Relaxed crystal structures

Na3Cd2OsO6 (C2/m), relaxed in r2SCAN:
{"group": "C2/m", "cell": {"a": 5.689, "b": 9.801, "c": 5.674, "beta": 110.15}, "sites": [["Na", "2a", 0, 0, 0], ["Na", "4g", 0, 0.3331, 0], ["Cd", "4h", 0, 0.1669, 0.5], ["Os", "2d", 0, 0.5, 0.5], ["O", "4i", 0.2816, 0, 0.7071], ["O", "8j", 0.2161, 0.3551, 0.7157]]}

NaOsO3 (Fd-3m), relaxed in r2SCAN:
{"group": "Fd-3m", "origin": 2, "cell": {"a": 10.151}, "sites": [["Na", "16d", 0.5, 0.5, 0.5], ["Os", "16c", 0, 0, 0], ["O", "48f", 0.3226, 0.125, 0.125]]}

NaAgOs2O6 (C2/c), relaxed in r2SCAN:
{"group": "C2/c", "cell": {"a": 10.086, "b": 10.212, "c": 7.148, "beta": 134.49}, "sites": [["Na", "4c", 0.25, 0.25, 0], ["Ag", "4a", 0, 0, 0], ["Os", "4b", 0, 0.5, 0], ["Os", "4d", 0.25, 0.25, 0.5], ["O", "4e", 0, 0.1895, 0.25], ["O", "4e", 0, 0.5681, 0.25], ["O", "8f", 0.1872, 0.3723, 0.6301], ["O", "8f", 0.2139, 0.3806, 0.2604]]}

KNaOs2O6 (Imma), relaxed in r2SCAN:
{"group": "Imma", "cell": {"a": 7.209, "b": 7.336, "c": 10.226}, "sites": [["Na", "4b", 0, 0, 0.5], ["K", "4d", 0.25, 0.25, 0.75], ["Os", "4a", 0, 0, 0], ["Os", "4c", 0.25, 0.25, 0.25], ["O", "4e", 0, 0.25, 0.3306], ["O", "4e", 0, 0.25, 0.9306], ["O", "16j", 0.192, 0.4391, 0.1242]]}

NaRuO3 (Fd-3m), relaxed in r2SCAN:
{"group": "Fd-3m", "origin": 2, "cell": {"a": 10.089}, "sites": [["Na", "16d", 0.5, 0.5, 0.5], ["Ru", "16c", 0, 0, 0], ["O", "48f", 0.3228, 0.125, 0.125]]}
